Relaxed surfaces of Sr5V3O13 (P63/m)

Miller indices refer to the conventional cell with roughly a = 10.0 Å, c = 7.4 Å. A slab's termination, or an adsorbate's site, needn't be the most stable one. Unless it was free, the lattice is the bulk crystal's, which may come from another functional.

A (0001) slab (26 O, 10 Sr and 6 V atoms), relaxed in r2SCAN+U with the first 8 atoms held:
42
Lattice="10.0764 0 0 -5.0382 8.7264 0 0 0 22.8458" pbc="T T F"
O 0.783 2.997 9.677
O -2.834 6.55 9.677
O 2.052 7.906 9.677
Sr 5.038 2.909 10.162
Sr 0 5.818 10.184
O 2.986 0.821 10.669
O 7.873 2.176 10.669
O 4.256 5.73 10.669
Sr -0.005 5.813 6.711
O 0.637 3.133 6.949
O -2.642 6.609 6.948
O 2.01 7.714 6.948
O 6.247 1.4 8.272
O 3.129 2.616 8.272
V 1.652 3.447 8.277
O -1.424 4.619 8.339
O 5.736 4.712 8.271
O 1.743 5.187 8.34
V -2.881 5.573 8.276
O -0.326 7.641 8.337
V 1.228 8.432 8.275
O -5.035 8.725 8.347
Sr 2.547 0.083 8.401
Sr 8.737 2.16 8.403
Sr 3.835 6.485 8.402
Sr 1.203 2.243 11.946
Sr -3.697 6.563 11.947
Sr 2.491 8.645 11.948
O 10.074 0.001 11.975
O 5.364 1.085 12.008
O 3.293 3.539 12.004
O 6.461 4.107 12.007
V 3.811 0.294 12.071
V 7.92 3.154 12.07
O -0.698 4.016 12.073
V 3.385 5.279 12.069
O 1.909 6.112 12.073
O -1.209 7.327 12.073
O 3.029 1.013 13.398
O 7.684 2.117 13.397
O 4.4 5.591 13.397
Sr 5.039 2.913 13.635

A (0001) slab with H added as an adsorbate (1 H, 26 O, 10 Sr and 6 V atoms, net moment 1 μB), relaxed in r2SCAN+U with the first 17 atoms held:
43
Lattice="10.0764 0 0 -5.0382 8.7264 0 0 0 22.8458" pbc="T T F"
Sr -0.005 5.813 6.711
O 0.637 3.133 6.949
O -2.642 6.609 6.948
O 2.01 7.714 6.948
O 6.247 1.4 8.272
O 3.129 2.616 8.272
V 1.652 3.447 8.277
O -1.424 4.619 8.339
O 5.736 4.712 8.271
O 1.743 5.187 8.34
V -2.881 5.573 8.276
O -0.326 7.641 8.337
V 1.228 8.432 8.275
O -5.035 8.725 8.347
Sr 2.547 0.083 8.401
Sr 8.737 2.16 8.403
Sr 3.835 6.485 8.402
O 0.74 2.968 9.641
O -2.841 6.603 9.64
O 2.101 7.885 9.64
Sr 5.038 2.911 9.813
Sr -0.001 5.813 10.457
O 2.695 0.691 10.732
O 8.139 1.983 10.738
O 4.291 6.039 10.733
O 5.315 1.047 11.677
O 3.289 3.595 11.68
O 6.515 4.074 11.68
Sr 1.149 2.202 11.926
Sr -3.703 6.62 11.927
Sr 2.549 8.614 11.928
V 3.782 0.306 11.998
V 7.922 3.116 12.003
V 3.413 5.293 12
O -0.71 4.005 12.14
O 1.922 6.102 12.133
O -1.212 7.336 12.132
O 5.038 8.721 12.558
O 3.187 1.138 13.361
O 7.493 2.183 13.363
Sr 5.039 2.905 13.417
O 4.434 5.393 13.36
H 5.037 8.719 13.522

A (0001) slab (26 O, 10 Sr and 6 V atoms), relaxed in r2SCAN+U with the first 17 atoms held:
42
Lattice="10.0764 0 0 -5.0382 8.7264 0 0 0 22.8458" pbc="T T F"
Sr -0.005 5.813 6.711
O 0.637 3.133 6.949
O -2.642 6.609 6.948
O 2.01 7.714 6.948
O 6.247 1.4 8.272
O 3.129 2.616 8.272
V 1.652 3.447 8.277
O -1.424 4.619 8.339
O 5.736 4.712 8.271
O 1.743 5.187 8.34
V -2.881 5.573 8.276
O -0.326 7.641 8.337
V 1.228 8.432 8.275
O -5.035 8.725 8.347
Sr 2.547 0.083 8.401
Sr 8.737 2.16 8.403
Sr 3.835 6.485 8.402
O 0.741 2.974 9.644
O -2.834 6.6 9.643
O 2.091 7.879 9.644
Sr 5.039 2.91 9.813
Sr 0.001 5.818 10.444
O 2.702 0.716 10.724
O 8.116 1.976 10.729
O 4.306 6.032 10.727
O 5.311 1.062 11.68
O 3.306 3.598 11.68
O 6.51 4.065 11.677
Sr 1.171 2.248 11.939
Sr -3.674 6.587 11.939
Sr 2.506 8.612 11.94
V 3.778 0.321 11.993
V 7.917 3.107 11.994
V 3.427 5.296 11.995
O -0.721 4.008 12.124
O 1.928 6.093 12.125
O -1.204 7.35 12.122
O 0.002 -0.001 12.303
O 3.182 1.148 13.357
O 7.494 2.179 13.358
Sr 5.041 2.909 13.427
O 4.445 5.398 13.357
